Relaxed structures: Pm-3m SrTiO3(100) on P63/mmc MoS2(0001)

3 cells of SrTiO3(100) on 5 of MoS2(0001), with [011] along [1-100]; the film is strained by −0.4% and −4.1% in the plane and +1.7% along its normal. The learned potential PET-MAD placed the film on the substrate, for up to three pairs of terminations. DFT then relaxed up to 6 Å on each side of the interface, with the rest of the substrate held and the rest of the film rigid, and the same atoms of each slab alone.

The interface (20 Mo, 45 O, 40 S, 15 Sr and 15 Ti atoms), relaxed in r2SCAN+rVV10:
135
Lattice="0 5.4989 0 -7.9369 -2.7494 0 0 0 56" pbc="T T F"
S -6.351 -1.832 6.846
S -4.763 0.918 6.846
S -1.589 0.918 6.846
S -3.176 3.667 6.846
S -0.001 3.667 6.846
Mo -4.764 -0.916 8.402
Mo -6.352 1.833 8.402
Mo -3.177 1.833 8.402
Mo -0.002 1.833 8.402
Mo -1.59 4.583 8.402
S -6.352 -1.831 9.958
S -4.764 0.918 9.958
S -1.589 0.918 9.958
S -3.177 3.668 9.958
S -0.002 3.668 9.958
S -4.762 -0.916 13.007
S -6.349 1.833 13.007
S -3.175 1.833 13.007
S 0 1.833 13.007
S -1.587 4.582 13.007
Mo -6.349 -1.833 14.563
Mo -4.762 0.916 14.563
Mo -1.587 0.916 14.563
Mo -3.175 3.666 14.563
Mo 0 3.666 14.563
S -4.762 -0.916 16.119
S -6.349 1.833 16.119
S -3.175 1.833 16.119
S 0 1.833 16.119
S -1.587 4.582 16.119
S -6.349 -1.833 19.209
S -4.762 0.916 19.209
S -1.587 0.916 19.209
S -3.175 3.666 19.209
S 0 3.666 19.209
Mo -4.762 -0.916 20.764
Mo -6.349 1.833 20.764
Mo -3.175 1.833 20.764
Mo 0 1.833 20.764
Mo -1.587 4.582 20.764
S -6.349 -1.833 22.32
S -4.762 0.916 22.32
S -1.587 0.916 22.32
S -3.175 3.666 22.32
S 0 3.666 22.32
S -4.764 -0.897 25.378
S -6.351 1.857 25.378
S -3.178 1.852 25.378
S -0.002 1.858 25.38
S -1.59 4.606 25.378
Mo -6.352 -1.809 26.933
Mo -4.766 0.935 26.934
Mo -1.59 0.939 26.933
Mo -3.175 3.685 26.934
Mo -0.002 3.695 26.931
S -4.758 -0.896 28.488
S -6.348 1.857 28.491
S -3.183 1.853 28.488
S -0.002 1.86 28.485
S -1.594 4.606 28.491
O -5.3 0.538 31.368
O -0.011 0.499 31.365
O -2.657 3.292 31.368
Sr -2.655 0.529 31.511
Sr -5.301 3.28 31.51
Sr -0.01 3.3 31.504
O -6.623 -0.848 33.33
O -3.98 -0.844 33.344
Ti -5.301 0.533 33.29
Ti -0.009 0.533 33.291
O -3.979 1.906 33.341
O -1.331 1.907 33.33
Ti -2.655 3.284 33.29
O -6.628 1.901 33.35
O -1.336 4.658 33.352
O -5.302 0.528 35.331
Sr -2.656 0.532 35.339
O -0.01 0.537 35.33
Sr -5.301 3.281 35.339
O -2.655 3.276 35.331
Sr -0.01 3.282 35.339
O -6.624 -0.844 37.289
O -3.978 -0.843 37.289
Ti -5.301 0.531 37.289
Ti -0.01 0.531 37.289
O -6.624 1.906 37.289
O -3.978 1.906 37.289
O -1.333 1.906 37.289
Ti -2.655 3.281 37.289
O -1.333 4.655 37.289
O -5.301 0.531 39.272
Sr -2.655 0.531 39.272
O -0.01 0.531 39.272
Sr -5.301 3.281 39.272
O -2.655 3.281 39.272
Sr -0.01 3.281 39.272
O -6.624 -0.844 41.256
O -3.978 -0.843 41.256
Ti -5.301 0.531 41.256
Ti -0.01 0.531 41.256
O -6.624 1.906 41.256
O -3.978 1.906 41.256
O -1.333 1.906 41.256
Ti -2.655 3.281 41.256
O -1.333 4.655 41.256
O -5.301 0.531 43.239
Sr -2.655 0.531 43.239
O -0.01 0.531 43.239
Sr -5.301 3.281 43.239
O -2.655 3.281 43.239
Sr -0.01 3.281 43.239
O -6.62 -0.845 45.211
O -3.974 -0.842 45.208
Ti -5.305 0.528 45.189
Ti -0.014 0.528 45.189
O -6.62 1.907 45.208
O -3.974 1.904 45.211
O -1.328 1.907 45.208
Ti -2.66 3.278 45.189
O -1.328 4.654 45.211
O -5.298 0.53 47.183
O -0.006 0.53 47.183
O -2.652 3.28 47.183
Sr -2.657 0.532 47.273
Sr -5.303 3.281 47.273
Sr -0.011 3.281 47.273
Ti -5.307 0.528 49.046
Ti -0.016 0.528 49.046
Ti -2.662 3.277 49.046
O -6.614 -0.842 49.158
O -3.969 -0.84 49.152
O -6.614 1.91 49.152
O -3.968 1.907 49.158
O -1.323 1.91 49.152
O -1.323 4.657 49.158

The strained slab of Pm-3m SrTiO3(100) alone (45 O, 15 Sr and 15 Ti atoms), relaxed in r2SCAN+rVV10:
75
Lattice="0 5.4989 0 -7.9369 -2.7494 0 0 0 32" pbc="T T F"
O -5.302 0.533 7.094
O -0.01 0.533 7.094
O -2.656 3.283 7.094
Sr -2.656 0.537 7.273
Sr -5.302 3.286 7.273
Sr -0.011 3.286 7.273
Ti -5.302 0.536 9.034
Ti -0.011 0.536 9.034
Ti -2.657 3.285 9.034
O -6.624 -0.841 9.074
O -3.979 -0.841 9.075
O -6.625 1.909 9.075
O -3.978 1.908 9.074
O -1.333 1.908 9.075
O -1.333 4.658 9.074
O -5.302 0.534 11.06
Sr -2.656 0.536 11.094
O -0.011 0.534 11.06
Sr -5.302 3.286 11.094
O -2.656 3.283 11.06
Sr -0.011 3.286 11.094
O -6.625 -0.84 13.03
O -3.979 -0.84 13.03
Ti -5.302 0.535 13.03
Ti -0.011 0.535 13.03
O -6.625 1.909 13.03
O -3.979 1.91 13.03
O -1.334 1.909 13.03
Ti -2.657 3.284 13.03
O -1.334 4.659 13.03
O -5.302 0.535 15.014
Sr -2.657 0.535 15.014
O -0.011 0.535 15.014
Sr -5.302 3.284 15.014
O -2.657 3.284 15.014
Sr -0.011 3.284 15.014
O -6.625 -0.84 16.997
O -3.979 -0.84 16.997
Ti -5.302 0.535 16.997
Ti -0.011 0.535 16.997
O -6.625 1.909 16.997
O -3.979 1.91 16.997
O -1.334 1.909 16.997
Ti -2.657 3.284 16.997
O -1.334 4.659 16.997
O -5.302 0.535 18.98
Sr -2.657 0.535 18.98
O -0.011 0.535 18.98
Sr -5.302 3.284 18.98
O -2.657 3.284 18.98
Sr -0.011 3.284 18.98
O -3.975 -0.839 20.949
Ti -5.306 0.532 20.93
Ti -0.015 0.532 20.93
O -6.621 1.911 20.949
O -1.329 1.911 20.949
Ti -2.661 3.281 20.93
O -6.621 -0.841 20.952
O -3.975 1.908 20.952
O -1.329 4.657 20.952
O -5.299 0.534 22.924
O -0.007 0.534 22.924
O -2.653 3.283 22.924
Sr -2.658 0.535 23.014
Sr -5.304 3.285 23.014
Sr -0.013 3.285 23.014
Ti -5.309 0.531 24.788
Ti -0.017 0.531 24.788
Ti -2.663 3.281 24.788
O -6.615 -0.839 24.899
O -3.97 -0.836 24.893
O -6.615 1.913 24.893
O -3.97 1.911 24.899
O -1.324 1.913 24.893
O -1.324 4.66 24.899

The strained slab of Pm-3m SrTiO3(100) alone (45 O, 15 Sr and 15 Ti atoms), relaxed in r2SCAN+rVV10:
75
Lattice="0 5.4989 0 -7.9369 -2.7494 0 0 0 32" pbc="T T F"
O -7.159 -2.308 7.108
O -7.163 0.441 7.107
O -4.513 0.442 7.108
O -1.872 0.441 7.107
O -4.518 3.191 7.107
O -1.868 3.191 7.109
Ti -5.835 -0.911 7.203
Ti -3.189 1.838 7.204
Ti -0.544 4.587 7.204
Sr -3.191 -0.921 8.969
Sr -5.837 1.829 8.965
Sr -0.545 1.829 8.968
O -5.838 -0.924 9.069
O -3.192 1.825 9.069
O -0.546 4.575 9.069
O -7.163 -2.295 11.052
Ti -5.836 -0.923 11.064
O -7.163 0.453 11.052
O -4.517 0.454 11.052
O -1.871 0.453 11.051
Ti -3.191 1.827 11.064
O -4.516 3.203 11.052
O -1.871 3.204 11.052
Ti -0.544 4.576 11.064
O -5.838 -0.922 13.019
Sr -3.193 -0.921 13.019
Sr -5.838 1.828 13.019
O -3.193 1.828 13.019
Sr -0.547 1.828 13.019
O -0.547 4.577 13.019
O -7.161 -2.296 15.003
Ti -5.838 -0.922 15.003
O -7.161 0.453 15.003
O -4.515 0.453 15.003
O -1.87 0.453 15.003
Ti -3.193 1.828 15.003
O -4.515 3.203 15.003
O -1.87 3.203 15.003
Ti -0.547 4.577 15.003
O -5.838 -0.922 16.986
Sr -3.193 -0.921 16.986
Sr -5.838 1.828 16.986
O -3.193 1.828 16.986
Sr -0.547 1.828 16.986
O -0.547 4.577 16.986
O -7.161 -2.296 18.969
Ti -5.838 -0.922 18.969
O -7.161 0.453 18.969
O -4.515 0.453 18.969
O -1.87 0.453 18.969
Ti -3.193 1.828 18.969
O -4.515 3.203 18.969
O -1.87 3.203 18.969
Ti -0.547 4.577 18.969
O -5.838 -0.924 20.933
Sr -3.19 -0.918 20.901
Sr -5.836 1.831 20.901
O -3.192 1.826 20.933
Sr -0.545 1.831 20.901
O -0.546 4.575 20.933
O -7.16 -2.299 22.924
O -7.162 0.45 22.923
O -4.515 0.45 22.924
O -1.871 0.45 22.923
O -4.517 3.2 22.923
O -1.869 3.2 22.924
Ti -5.835 -0.918 22.964
Ti -3.189 1.831 22.964
Ti -0.544 4.581 22.964
Sr -3.189 -0.915 24.724
Sr -5.835 1.834 24.724
Sr -0.544 1.834 24.724
O -5.838 -0.926 24.9
O -3.192 1.823 24.9
O -0.547 4.573 24.9
